Relaxed point defects in Cu2SnSeS2 (Cc)

Each is one defect in a periodic cell, named by the atoms that it adds and removes. Nearby atoms may have rearranged, and its site needn't be the most stable one. Unless it was free, the lattice is the bulk crystal's, which may come from another functional.

One S vacancy (Cu16S15Se8Sn8, charge -2), loosely relaxed in r2SCAN:
47
Lattice="-5.6299 -5.8494 6.3906 -5.6299 5.8494 6.3906 -7.873 -5.8494 -6.3659" pbc="T T T"
S -8.959 -3.021 -3.262
S -9.113 -6.831 -3.242
Cu -9.991 -4.881 -2.434
Cu -6.848 -2.727 -2.412
S -10.109 -8.642 -0.09
S -10.237 -4.9 -0.12
S -13.417 -2.961 -0.056
S -6.829 -2.769 -0.103
Se -13.425 -6.795 0.06
Se -3.13 -1.832 0.094
Se -10.098 -1.115 0.064
Sn -7.992 -4.732 0.73
Cu -11.096 -6.789 0.798
Cu -11.334 -3.17 0.815
Cu -7.681 -0.837 0.751
Cu -5.022 -2.755 1.129
Se -14.603 -4.718 3.009
S -7.893 -1.037 3.046
Se -4.389 1.106 3.013
S -11.337 -6.835 3.1
S -11.164 -3.069 3.101
S -4.476 -3.095 3.238
Se -11.142 1.145 3.3
Se -7.905 -4.772 3.372
Cu -8.741 0.937 3.501
Sn -15.766 -6.855 3.809
Sn -12.418 -1.131 3.833
Cu -12.269 -4.903 3.906
Sn -5.579 -1.01 3.885
Sn -9.071 -7.104 4.004
Cu -15.773 -2.835 3.999
Cu -5.619 2.956 4.028
Cu -9.109 -2.681 4.056
Cu -5.578 -4.864 4.159
S -12.529 -4.805 6.202
S -8.879 -2.42 6.314
S -5.85 -4.867 6.433
Sn -9.957 -4.762 6.544
Se -12.354 -1.091 6.468
Sn -7.469 1.22 6.589
Sn -16.995 -4.724 7.026
Cu -13.624 -3.087 7.144
Cu -6.813 -2.934 7.175
Cu -6.474 4.772 7.232
Cu -10.23 -1.262 7.548
S -13.348 -3.036 9.416
S -10.293 -0.921 9.692

One Se vacancy (Cu16S16Se7Sn8, charge -2), relaxed in r2SCAN:
47
Lattice="-5.6299 -5.8494 6.3906 -5.6299 5.8494 6.3906 -7.873 -5.8494 -6.3659" pbc="T T T"
S -9.183 -6.776 -3.274
Cu -10.062 -4.846 -2.437
Cu -6.841 -2.779 -2.429
S -10.121 -8.581 -0.125
S -10.302 -4.817 -0.104
S -6.696 -2.769 -0.14
Se -10.087 -1.094 0.01
Se -3.371 -1.115 0.007
Sn -7.958 -4.687 0.592
Cu -4.557 -3.132 0.709
Cu -11.422 -3.035 0.801
Cu -7.694 -0.928 0.771
Cu -1.049 -0.93 0.814
Cu -10.777 -6.749 0.934
S -4.46 -3.048 2.972
S -7.924 -1 3.048
S -14.603 -8.855 3.102
S -11.435 -6.794 3.084
S -11.218 -3.038 3.107
S -7.831 2.773 3.096
Se -14.605 -4.661 3.229
Se -7.846 -4.669 3.219
Se -11.164 1.131 3.208
Se -4.565 0.979 3.323
Sn -9.072 -6.951 3.772
Sn -15.841 -6.851 3.765
Sn -12.482 -1.089 3.777
Cu -5.456 -4.842 3.935
Cu -12.281 -4.866 3.965
Cu -15.923 -2.731 3.958
Cu -9.097 -2.68 4.006
Cu -8.752 0.884 3.986
Cu -5.714 3.059 4.022
Sn -5.798 -1.475 4.401
S -5.792 -4.866 6.236
S -12.531 -4.829 6.273
S -9.018 -2.79 6.324
S -9.029 0.983 6.258
S -5.648 3.112 6.316
Se -12.339 -1.092 6.411
Sn -6.522 0.797 6.817
Sn -16.98 -4.711 6.983
Sn -10.254 -4.758 7.149
Cu -13.639 -3.052 7.201
Cu -9.934 -0.869 7.186
Cu -7.073 -3.379 7.294
S -10.299 -0.987 9.465

One Cu vacancy (Cu15S16Se8Sn8, charge -1), relaxed in r2SCAN:
47
Lattice="-5.6299 -5.8494 6.3906 -5.6299 5.8494 6.3906 -7.873 -5.8494 -6.3659" pbc="T T T"
S -9.123 -6.832 -3.279
S -8.961 -3.091 -3.285
Cu -9.964 -4.905 -2.391
S -10.086 -8.622 -0.078
S -10.249 -4.874 -0.084
S -6.684 -2.786 -0.089
Se -10.081 -1.114 0.047
Se -3.328 -1.128 0.028
Se -13.438 -6.978 0.057
Sn -7.927 -4.682 0.61
Cu -11.353 -3.091 0.806
Cu -4.621 -3.102 0.822
Cu -7.689 -0.979 0.811
Cu -0.966 -0.938 0.789
Cu -11.055 -6.777 0.879
S -11.395 -6.881 3.132
S -11.227 -3.073 3.108
S -4.444 -3.067 3.114
S -8.046 -0.961 3.1
S -7.831 2.784 3.109
Se -14.589 -4.747 3.245
Se -7.83 -4.734 3.244
Se -4.462 1.108 3.228
Se -11.272 1.216 3.265
Sn -15.814 -7.026 3.801
Sn -9.112 -6.973 3.785
Sn -12.416 -1.074 3.801
Sn -5.723 -1.129 3.798
Cu -12.185 -4.941 3.995
Cu -5.459 -4.908 3.986
Cu -15.839 -2.762 4.015
Cu -9.12 -2.757 3.986
Cu -8.923 0.959 3.958
Cu -5.723 3.092 3.988
S -12.525 -4.884 6.296
S -5.756 -4.868 6.28
S -8.967 -2.777 6.283
S -9.143 0.981 6.285
S -5.587 3.069 6.287
Se -12.355 -1.118 6.43
Sn -10.204 -4.735 6.989
Sn -6.826 1.11 6.994
Sn -16.947 -4.723 7.056
Cu -13.62 -3.104 7.204
Cu -6.87 -3.102 7.205
Cu -9.983 -0.94 7.177
S -10.27 -0.974 9.475

One Sn vacancy (Cu16S16Se8Sn7, charge -4), loosely relaxed in r2SCAN:
47
Lattice="-5.6299 -5.8494 6.3906 -5.6299 5.8494 6.3906 -7.873 -5.8494 -6.3659" pbc="T T T"
S -8.967 -3.059 -3.28
S -9.104 -6.839 -3.242
Cu -6.785 -2.89 -2.436
Cu -9.932 -4.899 -2.338
S -10.369 -4.88 -0.073
S -6.708 -2.779 -0.112
Se -3.349 -1.157 0.011
Se -13.475 -7.083 0.058
Se -10.192 -0.887 0.12
Sn -8.028 -4.708 0.583
Cu -7.856 -0.974 0.723
Cu -11.071 -6.92 0.8
Cu -4.607 -3.109 0.803
Cu -11.31 -2.959 0.778
Cu -0.97 -0.813 0.831
Se -11.183 1.116 2.975
S -11.449 -6.819 3.103
S -4.391 -3.087 3.094
S -11.236 -3.038 3.122
S -8.017 -0.989 3.076
S -7.798 2.775 3.129
Se -7.76 -4.753 3.219
Se -14.614 -4.721 3.24
Se -4.471 1.104 3.209
Sn -9.106 -6.98 3.749
Sn -5.701 -1.18 3.808
Sn -12.351 -0.943 3.778
Cu -8.96 0.938 3.918
Sn -15.786 -6.986 4.038
Cu -12.251 -4.888 4.023
Cu -9.099 -2.802 3.977
Cu -5.69 3.12 4.027
Cu -5.382 -4.901 4.08
Cu -15.803 -2.716 4.203
S -5.719 -4.876 6.281
S -12.574 -4.848 6.325
S -9.003 -2.772 6.299
S -9.109 0.981 6.261
S -5.61 3.162 6.336
S -15.779 -2.947 6.415
Se -12.347 -1.091 6.441
Sn -10.239 -4.751 6.955
Sn -6.758 1.099 6.974
Cu -6.87 -3.216 7.16
Cu -13.699 -3.05 7.196
Cu -9.982 -0.908 7.18
S -10.19 -0.973 9.486

One Sn vacancy (Cu16S16Se8Sn7, charge -3, atomic moments summing to 0.9 μB), loosely relaxed in r2SCAN:
47
Lattice="-5.6299 -5.8494 6.3906 -5.6299 5.8494 6.3906 -7.873 -5.8494 -6.3659" pbc="T T T"
S -8.96 -3.048 -3.273
S -9.1 -6.822 -3.243
Cu -6.782 -2.865 -2.425
Cu -9.94 -4.887 -2.349
S -10.346 -4.863 -0.074
S -6.717 -2.791 -0.1
S -10.136 -8.756 -0.025
Se -3.371 -1.163 0.035
Se -13.473 -7.074 0.064
Se -10.192 -0.882 0.124
Sn -8.014 -4.727 0.595
Cu -7.855 -0.979 0.725
Cu -11.043 -6.908 0.795
Cu -4.624 -3.127 0.824
Cu -11.313 -2.957 0.778
Cu -0.985 -0.827 0.819
Se -11.174 1.141 2.996
S -11.415 -6.818 3.096
S -4.42 -3.109 3.121
S -11.234 -3.037 3.118
S -8.012 -0.984 3.077
S -7.81 2.772 3.097
Se -14.602 -4.734 3.234
Se -7.78 -4.748 3.236
Se -4.47 1.103 3.22
Sn -9.087 -6.988 3.783
Sn -5.705 -1.17 3.817
Sn -12.338 -0.94 3.753
Cu -8.946 0.947 3.928
Sn -15.795 -6.984 4.041
Cu -12.245 -4.894 4.014
Cu -9.104 -2.78 3.984
Cu -5.714 3.108 4.014
Cu -5.405 -4.932 4.091
Cu -15.811 -2.718 4.144
S -12.558 -4.866 6.317
S -5.715 -4.883 6.305
S -8.997 -2.766 6.304
S -9.115 0.98 6.264
S -5.61 3.151 6.324
Se -12.341 -1.095 6.414
Sn -10.233 -4.741 6.969
Sn -6.765 1.1 6.971
Cu -6.874 -3.228 7.169
Cu -13.706 -3.062 7.164
Cu -9.989 -0.908 7.186
S -10.201 -0.985 9.489

One interstitial S atom (Cu16S17Se8Sn8, charge -2), loosely relaxed in r2SCAN:
49
Lattice="-5.6299 -5.8494 6.3906 -5.6299 5.8494 6.3906 -7.873 -5.8494 -6.3659" pbc="T T T"
S -9.241 -6.795 -3.376
Cu -9.984 -4.904 -2.385
Cu -7.004 -2.717 -2.39
S -10.279 -8.504 -0.51
Se -3.253 -1.119 -0.166
S -10.174 -4.861 -0.079
S -6.751 -2.701 -0.116
Se -10.044 -1.026 0.009
S -13.156 -2.644 0.238
Cu -4.601 -2.984 0.645
Cu -11.139 -6.8 0.729
Sn -7.879 -4.678 0.712
Cu -0.928 -0.83 0.748
Cu -7.726 -0.883 0.829
Cu -11.079 -3.068 0.96
S -4.63 -3.032 2.95
S -11.516 -6.909 2.989
Se -14.599 -4.669 3.019
S -14.7 -8.873 3.089
S -8.083 -0.998 3.107
S -11.162 -3.105 3.214
Se -4.422 1.128 3.171
Se -7.835 -4.705 3.274
Sn -9.026 -7.348 3.364
Se -11.625 0.939 3.503
Cu -16.012 -2.77 3.627
Sn -15.798 -6.841 3.792
Sn -5.752 -1.056 3.773
Cu -12.233 -4.989 3.876
Sn -12.651 -1.323 3.933
Cu -5.518 -4.821 4.046
Cu -9.163 0.916 4.048
Cu -9.067 -2.782 4.067
Cu -5.278 3.204 4.348
S -7.381 2.468 4.431
S -12.446 -4.934 6.159
S -5.661 -4.756 6.328
S -8.963 -2.805 6.343
Se -5.649 -0.963 6.362
S -9.414 0.834 6.391
Cu -13.804 -3.163 6.607
Se -12.432 -1.226 6.561
Sn -6.984 1.354 6.653
Sn -10.121 -4.854 6.925
Sn -16.82 -4.585 7.19
Cu -6.819 -2.994 7.153
Cu -10.076 -1.089 7.304
S -14.801 -3.883 8.463
S -10.28 -0.899 9.562

One interstitial Se atom (Cu16S16Se9Sn8, charge -2), loosely relaxed in r2SCAN:
49
Lattice="-5.6299 -5.8494 6.3906 -5.6299 5.8494 6.3906 -7.873 -5.8494 -6.3659" pbc="T T T"
S -9.344 -7.011 -3.283
S -8.918 -3.176 -3.217
Cu -9.912 -5.029 -2.356
Cu -6.924 -2.576 -2.22
S -10.215 -5.023 -0.072
S -13.41 -2.821 0.009
Se -3.45 -1.223 -0.01
Se -13.454 -7.043 0.112
S -6.782 -2.76 0.084
Se -10.02 -1.179 0.115
Sn -7.895 -4.88 0.676
Cu -1.161 -1.011 0.739
Cu -11.244 -3.205 0.829
Cu -11.069 -6.919 0.888
Cu -4.664 -3.157 0.876
Cu -7.727 -0.934 0.982
Sn -12.52 -1.119 2.791
S -11.516 -6.686 3.134
S -11.188 -3.141 3.143
S -4.528 -3.166 3.159
Se -7.95 -4.754 3.349
Se -14.575 -4.737 3.327
S -8.034 -0.987 3.255
Se -4.408 1.055 3.259
Se -10.712 1.791 3.32
S -7.606 2.747 3.275
Sn -9.167 -7.091 3.728
Sn -15.685 -7.026 3.939
Sn -5.694 -1.176 3.855
Cu -5.578 -4.965 4.034
Cu -15.957 -2.907 4.131
Cu -9.16 -2.746 4.103
Cu -5.529 3.075 4.079
Cu -12.279 -4.834 4.156
Cu -8.536 0.967 4.25
Se -11.758 0.136 4.888
S -5.905 -4.927 6.28
S -12.569 -4.893 6.411
S -15.832 -2.994 6.395
S -9.007 -2.784 6.391
S -9.113 0.909 6.476
Sn -10.224 -4.784 7.013
Se -12.403 -1.335 6.973
Sn -6.779 1.071 7.07
Cu -6.9 -3.137 7.229
Sn -17.142 -4.925 7.346
Cu -13.794 -3.233 7.386
Cu -9.947 -1.01 7.395
S -10.128 -0.969 9.662

One interstitial Cu atom (Cu17S16Se8Sn8, charge +1), loosely relaxed in r2SCAN:
49
Lattice="-5.6299 -5.8494 6.3906 -5.6299 5.8494 6.3906 -7.873 -5.8494 -6.3659" pbc="T T T"
S -9.157 -6.816 -3.282
S -8.954 -3.093 -3.277
Cu -9.979 -4.907 -2.382
Cu -6.858 -2.786 -2.418
S -10.107 -8.58 -0.09
S -10.285 -4.865 -0.098
S -6.647 -2.856 -0.136
Se -10.106 -1.148 0.039
Se -3.335 -1.131 0.044
Se -13.467 -6.988 0.082
Sn -7.976 -4.726 0.621
Cu -7.755 -1.104 0.624
Cu -11.12 -6.762 0.822
Cu -11.37 -3.107 0.829
Cu -4.583 -3.083 0.832
Cu -0.981 -0.921 0.806
Cu -7.704 0.88 1.972
S -11.44 -6.837 3.095
S -11.216 -3.066 3.116
S -4.446 -3.104 3.106
S -7.982 -1.044 3.121
S -7.813 2.851 3.144
Se -7.828 -4.701 3.243
Se -11.198 1.118 3.221
Se -4.471 1.142 3.236
Se -14.611 -4.71 3.253
Sn -15.815 -6.984 3.804
Sn -9.134 -6.91 3.817
Sn -12.466 -1.109 3.8
Sn -5.638 -1.149 3.835
Cu -12.274 -4.906 3.875
Cu -5.465 -4.92 3.999
Cu -9.16 -2.816 4.045
Cu -15.862 -2.736 4.013
Cu -5.69 3.115 4.034
Cu -8.899 0.953 4.091
S -5.769 -4.874 6.28
S -12.488 -4.842 6.255
S -8.946 -2.752 6.312
S -9.126 0.984 6.332
S -5.583 3.101 6.312
Se -12.279 -1.064 6.425
Sn -16.949 -4.718 6.988
Sn -10.153 -4.722 6.999
Sn -6.8 1.135 6.998
Cu -13.638 -2.906 7.123
Cu -6.859 -3.112 7.196
Cu -9.925 -0.935 7.233
S -10.264 -0.975 9.493

One interstitial Sn atom (Cu16S16Se8Sn9, charge +2), loosely relaxed in r2SCAN:
49
Lattice="-5.6299 -5.8494 6.3906 -5.6299 5.8494 6.3906 -7.873 -5.8494 -6.3659" pbc="T T T"
S -9.17 -6.783 -3.311
S -8.974 -3.072 -3.271
Cu -9.981 -4.896 -2.389
Cu -6.907 -2.747 -2.355
S -10.318 -8.542 -0.211
S -10.319 -4.847 -0.12
S -6.752 -2.788 -0.08
Se -10.139 -1.106 0.03
Se -13.519 -6.938 0.094
S -13.45 -2.733 0.058
Se -3.426 -1.085 0.1
Sn -8.021 -4.73 0.607
Cu -11.182 -6.704 0.796
Cu -11.338 -3.073 0.821
Cu -4.682 -3.03 0.849
Cu -7.734 -0.95 0.801
Cu -1.073 -0.918 0.786
Sn -8.62 1.463 1.784
S -11.413 -6.9 3.055
S -4.47 -3.069 3.109
S -11.162 -3.042 3.09
Se -14.57 -4.729 3.244
Se -7.836 -4.719 3.224
S -7.968 -1.04 3.178
Se -11.335 1.144 3.201
Se -4.465 1.181 3.262
S -7.746 2.833 3.716
Sn -15.826 -6.964 3.802
Cu -12.173 -4.915 3.767
Sn -12.479 -1.128 3.77
Sn -9.145 -6.877 3.886
Cu -15.823 -2.747 3.922
Sn -5.609 -1.1 3.87
Cu -5.486 -4.867 4.008
Cu -9.109 -2.808 4.037
Cu -5.542 3.145 4.172
Cu -8.739 0.734 4.369
Cu -13.719 -3.002 6.019
S -12.422 -4.932 6.08
S -5.96 -4.846 6.25
S -8.982 -2.719 6.309
Se -12.349 -1.101 6.416
S -9.242 0.967 6.51
Sn -17.164 -4.746 6.91
Sn -10.175 -4.662 7.046
Sn -6.869 1.163 7.013
Cu -6.913 -3.038 7.219
Cu -9.996 -1 7.316
S -10.291 -0.939 9.554

S in place of one Cu atom (Cu15S17Se8Sn8, charge +1), loosely relaxed in r2SCAN:
48
Lattice="-5.6299 -5.8494 6.3906 -5.6299 5.8494 6.3906 -7.873 -5.8494 -6.3659" pbc="T T T"
S -9.161 -3.174 -3.368
S -9.128 -6.878 -3.302
Cu -10.03 -5.012 -2.387
S -7.245 -2.367 -2.026
S -10.079 -8.661 -0.106
S -10.27 -4.892 -0.097
Se -10.067 -1.132 0.013
Se -3.299 -1.131 0.019
Se -13.451 -6.985 0.063
S -6.746 -2.63 0.147
Sn -7.94 -4.799 0.593
Cu -11.057 -6.818 0.79
Cu -11.334 -3.09 0.778
Cu -4.601 -3.076 0.803
Cu -7.766 -0.764 0.938
S -11.31 -6.724 3.063
S -11.165 -3.052 3.065
S -4.448 -3.108 3.083
S -7.804 2.737 3.081
Se -14.556 -4.746 3.219
Se -7.819 -4.71 3.203
S -8.008 -0.975 3.174
Se -11.128 1.023 3.17
Se -4.486 1.097 3.229
Sn -15.852 -6.954 3.794
Sn -8.993 -6.995 3.798
Sn -5.679 -1.162 3.813
Sn -12.426 -1.124 3.762
Cu -5.475 -4.932 3.981
Cu -12.171 -4.839 3.971
Cu -15.844 -2.808 3.989
Cu -9.095 -2.775 4.009
Cu -8.831 0.95 4.008
Cu -5.725 3.089 3.985
S -5.764 -4.908 6.261
S -12.503 -4.846 6.254
S -8.967 -2.786 6.288
S -9.163 0.979 6.29
S -5.562 3.051 6.268
Se -12.318 -1.169 6.396
Sn -16.951 -4.764 6.999
Sn -10.191 -4.75 7.001
Sn -6.832 1.12 6.969
Cu -6.883 -3.129 7.111
Cu -13.606 -3.098 7.18
Cu -9.975 -0.949 7.176
Cu -6.565 4.872 7.176
S -10.297 -0.988 9.454

Se in place of one Cu atom (Cu15S16Se9Sn8, charge +1), loosely relaxed in r2SCAN:
48
Lattice="-5.6299 -5.8494 6.3906 -5.6299 5.8494 6.3906 -7.873 -5.8494 -6.3659" pbc="T T T"
S -9.154 -6.838 -3.325
S -9.014 -3.069 -3.303
Cu -10.022 -4.913 -2.509
Cu -6.978 -2.881 -2.311
S -10.177 -4.748 -0.226
S -6.7 -2.758 -0.056
Se -10.096 -1.084 0.043
Se -3.278 -1.149 0.023
Sn -7.865 -4.73 0.643
Cu -11.33 -3.085 0.777
Cu -4.596 -3.053 0.821
Cu -7.743 -0.951 0.812
Cu -0.952 -0.939 0.76
Se -10.541 -6.801 1.205
S -11.222 -3.059 3.077
S -4.5 -3.046 3.105
S -8.088 -0.964 3.071
S -7.824 2.743 3.099
Se -14.619 -4.716 3.212
Se -11.231 1.13 3.239
Se -4.505 1.117 3.208
Se -7.849 -4.677 3.251
S -11.515 -6.853 3.497
Sn -15.869 -6.95 3.807
Sn -9.047 -6.968 3.763
Sn -12.479 -1.122 3.806
Sn -5.783 -1.106 3.792
Cu -15.897 -2.765 3.949
Cu -5.487 -4.89 3.999
Cu -12.261 -4.816 4.024
Cu -9.138 -2.74 4.004
Cu -8.863 0.949 4.007
Cu -5.742 3.103 3.995
S -15.532 -2.929 6.209
S -12.473 -4.936 6.293
S -5.821 -4.839 6.274
S -9.022 -2.767 6.29
S -9.21 0.995 6.281
S -5.577 3.063 6.276
Se -12.34 -1.153 6.426
Se -5.744 -1.111 6.368
Sn -6.886 1.134 6.944
Sn -10.153 -4.781 6.992
Sn -17.022 -4.74 7.017
Cu -13.495 -3.197 7.226
Cu -6.94 -3.072 7.153
Cu -10.001 -0.927 7.206
S -10.314 -0.96 9.481

Cu in place of one S atom (Cu17S15Se8Sn8, charge +1), loosely relaxed in r2SCAN:
48
Lattice="-5.6299 -5.8494 6.3906 -5.6299 5.8494 6.3906 -7.873 -5.8494 -6.3659" pbc="T T T"
S -9.084 -6.818 -3.263
S -8.909 -3.081 -3.282
Cu -9.926 -4.9 -2.373
Cu -6.836 -2.716 -2.41
S -10.056 -8.545 -0.087
S -10.294 -4.847 -0.098
S -6.639 -2.817 -0.099
Se -3.253 -1.065 0.041
Se -10.083 -1.194 0.08
Sn -7.991 -4.701 0.669
Cu -11.132 -6.751 0.809
Cu -11.505 -3.164 0.819
Cu -7.706 -0.972 0.766
Cu -4.687 -2.814 0.955
S -11.381 -6.804 3.097
Se -14.594 -4.735 3.076
S -11.189 -3.097 3.104
S -7.939 -1.037 3.078
S -4.379 -3.083 3.159
Se -4.417 1.127 3.215
Se -7.764 -4.733 3.279
Se -11.08 1.142 3.428
Cu -8.709 0.938 3.726
Sn -9.065 -6.96 3.812
Sn -15.714 -6.936 3.846
Sn -12.398 -1.134 3.808
Sn -5.63 -1.113 3.871
Cu -12.263 -4.898 3.967
Cu -15.731 -2.801 4.015
Cu -9.09 -2.78 3.98
Cu -5.663 3.078 4.042
Cu -5.415 -4.901 4.057
Cu -9.94 0.883 5.916
S -12.574 -4.865 6.254
S -5.662 -4.884 6.339
S -8.89 -2.842 6.272
S -5.735 2.912 6.304
Se -5.685 -0.991 6.435
Se -12.229 -1.026 6.453
Sn -7.426 1.112 6.764
Sn -10.254 -4.727 6.997
Sn -16.833 -4.709 7.055
Cu -13.605 -3.059 7.189
Cu -6.766 -3.088 7.169
Cu -6.478 4.861 7.207
Cu -10.025 -1.27 7.377
S -13.378 -3.026 9.474
S -10.196 -0.971 9.569

Cu in place of one S atom (Cu17S15Se8Sn8, charge -1), relaxed in r2SCAN:
48
Lattice="-5.6299 -5.8494 6.3906 -5.6299 5.8494 6.3906 -7.873 -5.8494 -6.3659" pbc="T T T"
S -9.133 -6.87 -3.282
S -9.027 -3.146 -3.291
Cu -6.931 -2.909 -2.607
Cu -9.951 -4.996 -2.275
Cu -6.031 -1.728 -0.63
Se -3.458 -1.115 -0.089
S -10.082 -8.612 -0.034
S -10.054 -4.813 -0.01
Se -13.41 -6.942 0.114
Se -10.016 -1.188 0.09
Sn -7.46 -4 0.18
Cu -11.337 -3.168 0.791
Cu -1.043 -0.993 0.782
Cu -10.933 -6.716 0.866
Cu -4.55 -3.059 0.895
Cu -7.752 -1.024 0.858
Se -7.761 -4.579 3
S -11.216 -3.062 3.112
S -4.466 -3.087 3.148
S -8.026 -0.978 3.135
S -7.822 2.734 3.136
S -11.41 -6.879 3.246
Se -11.225 1.022 3.247
Se -14.59 -4.748 3.283
Se -4.417 1.097 3.274
Sn -8.936 -6.832 3.566
Sn -15.824 -7.005 3.88
Sn -5.699 -1.119 3.852
Cu -12.211 -4.879 4.032
Cu -5.57 -4.931 3.978
Cu -9.089 -2.813 3.996
Sn -12.479 -1.186 3.974
Cu -8.881 0.938 4.03
Cu -5.732 3.076 4.026
Cu -15.855 -2.78 4.059
S -5.966 -4.924 6.241
S -12.54 -4.898 6.33
S -8.971 -2.754 6.292
S -9.231 0.967 6.331
S -5.591 3.05 6.327
Se -12.429 -1.068 6.515
Sn -17.059 -4.764 6.935
Sn -10.223 -4.681 7.036
Sn -6.873 1.117 7.018
Cu -13.638 -3.078 7.238
Cu -6.877 -3.077 7.159
Cu -10.09 -0.985 7.181
S -10.267 -0.997 9.517

Cu in place of one S atom (Cu17S15Se8Sn8, charge -3), loosely relaxed in r2SCAN:
48
Lattice="-5.6299 -5.8494 6.3906 -5.6299 5.8494 6.3906 -7.873 -5.8494 -6.3659" pbc="T T T"
S -8.827 -3.183 -3.376
S -9.255 -6.911 -3.318
Cu -6.765 -2.858 -2.684
Cu -9.959 -4.9 -2.383
Cu -6.302 -1.959 -0.427
S -10.1 -4.814 -0.089
Se -3.373 -1.078 -0.079
S -10.099 -8.669 -0.047
Se -13.354 -6.935 0.134
Sn -7.514 -4.251 0.175
Se -9.865 -1.138 0.339
Cu -10.914 -6.728 0.812
Cu -11.28 -3.1 0.799
Cu -4.514 -2.998 0.906
Cu -7.677 -0.756 1.061
Se -7.912 -4.534 3.021
S -11.358 -6.83 3.149
S -11.293 -3.106 3.128
S -4.478 -3.13 3.15
S -7.958 2.678 3.149
Se -14.704 -4.975 3.339
S -7.972 -0.969 3.268
Se -11.225 0.952 3.304
Se -4.451 1.163 3.251
Sn -8.948 -6.837 3.608
Cu -5.671 -4.911 3.911
Sn -12.606 -1.233 3.91
Sn -5.619 -1.113 3.882
Sn -16.245 -7.404 3.979
Cu -12.338 -4.943 3.998
Cu -15.842 -2.912 4.041
Cu -9.195 -2.752 4.021
Cu -5.851 3.089 4.014
Cu -8.9 0.885 4.143
S -5.84 -4.986 6.208
S -12.474 -4.864 6.312
S -8.846 -2.736 6.292
S -5.571 3.009 6.311
Se -12.402 -1.228 6.438
S -9.178 1.001 6.403
Sn -16.962 -4.862 6.996
Sn -10.161 -4.638 7.009
Cu -6.726 -3.122 7.116
Cu -10.031 -0.997 7.094
Cu -13.665 -3.146 7.246
Sn -6.826 1.094 7.153
Cu -6.667 4.831 7.154
S -10.738 -0.96 9.257

Cu in place of one S atom (Cu17S15Se8Sn8, charge -2, atomic moments summing to 0.8 μB), loosely relaxed in r2SCAN:
48
Lattice="-5.6299 -5.8494 6.3906 -5.6299 5.8494 6.3906 -7.873 -5.8494 -6.3659" pbc="T T T"
S -9.151 -6.87 -3.265
S -9.023 -3.132 -3.279
Cu -6.937 -2.843 -2.565
Cu -9.952 -4.977 -2.272
Cu -5.994 -1.859 -0.509
Se -3.502 -1.18 -0.056
S -10.033 -8.641 -0.029
S -10.05 -4.828 -0.006
Se -10.032 -1.203 0.054
Se -13.355 -6.974 0.242
Sn -7.483 -4.04 0.214
Cu -11.345 -3.179 0.784
Cu -1.082 -1.059 0.805
Cu -7.786 -0.986 0.803
Cu -10.911 -6.755 0.859
Cu -4.468 -3.195 0.951
Se -7.8 -4.591 3.027
S -8.257 -0.995 3.014
S -11.288 -3.087 3.104
S -7.835 2.699 3.146
S -11.368 -6.879 3.227
S -4.403 -3.184 3.171
Se -4.39 1.103 3.247
Se -14.609 -4.784 3.297
Se -11.297 1.051 3.254
Sn -8.921 -6.863 3.615
Sn -5.821 -1.201 3.839
Sn -15.886 -7.022 3.858
Cu -12.227 -4.923 4.015
Cu -5.604 -4.938 4.017
Cu -9.161 -2.826 3.973
Sn -12.495 -1.174 3.972
Cu -8.947 0.913 3.987
Cu -5.732 3.026 4.014
Cu -15.833 -2.789 4.079
S -6.072 -4.972 6.258
S -12.506 -4.904 6.317
S -8.983 -2.765 6.261
S -9.168 0.893 6.305
S -5.609 3.009 6.327
Se -12.447 -1.062 6.507
Sn -17.119 -4.762 6.901
Sn -6.818 1.031 7.041
Sn -10.197 -4.688 7.072
Cu -6.889 -3.074 7.171
Cu -10.103 -1.011 7.183
Cu -13.612 -3.115 7.251
S -10.327 -1.009 9.505

Cu in place of one Se atom (Cu17S16Se7Sn8, charge -1), loosely relaxed in r2SCAN:
48
Lattice="-5.6299 -5.8494 6.3906 -5.6299 5.8494 6.3906 -7.873 -5.8494 -6.3659" pbc="T T T"
S -9.185 -6.762 -3.288
Cu -10.028 -4.798 -2.48
Cu -10.337 -8.508 -2.376
Cu -6.843 -2.768 -2.398
S -10.127 -8.553 -0.092
S -10.283 -4.795 -0.144
S -6.688 -2.767 -0.13
Se -10.072 -1.099 0.031
Se -3.371 -1.122 -0.021
Cu -13.386 -7.168 0.381
Sn -7.948 -4.698 0.583
Cu -4.55 -3.137 0.683
Cu -11.408 -3.04 0.805
Cu -1.058 -0.976 0.81
Cu -7.694 -0.923 0.784
Cu -10.927 -6.711 0.866
S -14.564 -8.813 3.033
S -11.49 -6.788 3.045
S -4.447 -3.102 2.951
S -11.214 -3.044 3.104
S -7.905 -1.007 3.077
S -7.844 2.778 3.09
Se -7.859 -4.691 3.204
Se -11.167 1.127 3.22
Se -14.647 -4.59 3.348
Se -4.547 0.993 3.305
Sn -9.112 -6.958 3.742
Sn -15.839 -6.848 3.79
Sn -12.481 -1.097 3.774
Cu -5.472 -4.871 3.931
Cu -12.291 -4.869 3.962
Cu -9.099 -2.695 3.999
Cu -8.771 0.889 3.978
Cu -5.726 3.068 3.997
Sn -5.709 -1.44 4.217
S -5.773 -4.935 6.228
S -12.528 -4.833 6.271
S -9.003 -2.798 6.315
S -9.011 0.967 6.265
S -5.635 3.081 6.298
Se -12.329 -1.102 6.408
Sn -16.968 -4.711 6.994
Sn -6.608 0.932 7.026
Sn -10.244 -4.767 7.115
Cu -6.984 -3.32 7.21
Cu -13.63 -3.056 7.197
Cu -9.941 -0.884 7.179
S -10.29 -1.002 9.459
